Relaxed structures: amorphous Si93B7 oxide

A learned potential made each cell by melting and quenching, and DFT then relaxed it at 0 K.

A cell of the glass, with its volume free (B2O65Si31), relaxed in r2SCAN+rVV10:
98
Lattice="11.2616 0 0 0 11.2616 0 0 0 11.2616" pbc="T T T"
O 6.105 5.257 0.277
O 8.361 6.591 0.395
Si 6.744 6.756 0.36
O 1.858 0.839 0.529
O 3.401 9.924 0.548
Si 0.484 1.685 0.644
O 0.899 3.201 0.893
Si 6.594 3.86 0.924
Si 0.837 4.771 1.137
O 5.912 0.283 1.223
O 8.214 4.071 1.159
O 10.58 5.281 1.201
O 2.321 7.644 1.261
Si 9.015 5.493 1.407
O 6.152 7.466 1.666
Si 2.926 9.035 1.816
O 10.845 1.147 1.863
O 8.47 0.065 2.123
O 5.935 3.573 2.357
O 1.691 5.091 2.466
O 1.722 9.825 2.522
Si 6.886 11.202 2.46
O 4.156 8.786 2.805
Si 9.83 0.443 2.907
O 8.778 6.149 2.879
Si 5.724 8.373 2.922
O 6.629 9.698 2.921
O 4.158 4.988 3.507
O 10.612 10.399 3.523
O 6.512 1.006 3.605
O 2.471 2.856 3.616
Si 2.62 4.48 3.628
Si 5.583 4.25 3.784
Si 0.937 10.272 3.839
O 9.405 1.411 4.129
O 9.405 4.038 4.109
O 1.41 0.468 4.326
O 6.908 5.006 4.291
Si 8.477 5.368 4.258
O 5.934 7.534 4.256
O 3.954 0.854 4.404
Si 2.531 1.588 4.628
Si 5.436 1.455 4.702
O 5.311 3.053 4.835
Si 9.641 2.729 5.014
O 2.022 5.027 5.007
O 1.336 9.133 4.957
O 11.156 2.656 5.536
O 8.913 6.18 5.593
O 6.082 9.433 5.84
Si 5.7 7.717 5.861
O 5.923 0.898 6.106
O 5.152 6.052 6.059
O 2.304 2.1 6.168
O 8.659 2.877 6.287
Si 1.009 8.385 6.317
O 4.075 8.152 6.36
Si 1.938 5.347 6.564
O 1.288 6.845 6.608
O 10.738 8.69 6.673
Si 0.908 2.669 6.786
Si 5.906 10.702 6.773
O 7.008 7.452 6.878
Si 8.276 6.505 7.072
B 4.581 5.789 7.241
O 1.018 4.217 7.279
O 3.31 5.287 7.378
O 4.386 10.59 7.464
O 1.98 9.129 7.605
Si 3.747 9.127 7.568
Si 8.367 3.453 7.782
O 8.003 5.032 7.76
O 7.123 10.857 7.823
B 10.248 8.339 7.921
O 0.385 1.714 7.991
O 9.321 7.365 8.041
O 7.275 2.378 8.357
O 5.21 6.092 8.433
Si 7.626 0.814 8.749
O 9.69 3.271 8.738
O 9.253 0.697 8.788
Si 10.396 1.828 9.031
O 4.193 8.512 8.977
O 10.91 9.011 8.966
Si 1.242 9.191 9.208
Si 4.898 7.164 9.569
O 1.937 10.542 9.741
O 1.673 7.878 9.981
O 6.889 0.499 10.142
O 6.275 7.566 10.307
O 4.211 0.775 10.54
O 10.923 1.614 10.525
O 3.856 6.596 10.658
Si 2.882 11.187 10.955
Si 5.735 1.072 11.096
Si 2.349 6.906 11.09
O 1.518 5.541 11.154
O 6.08 2.651 11.251
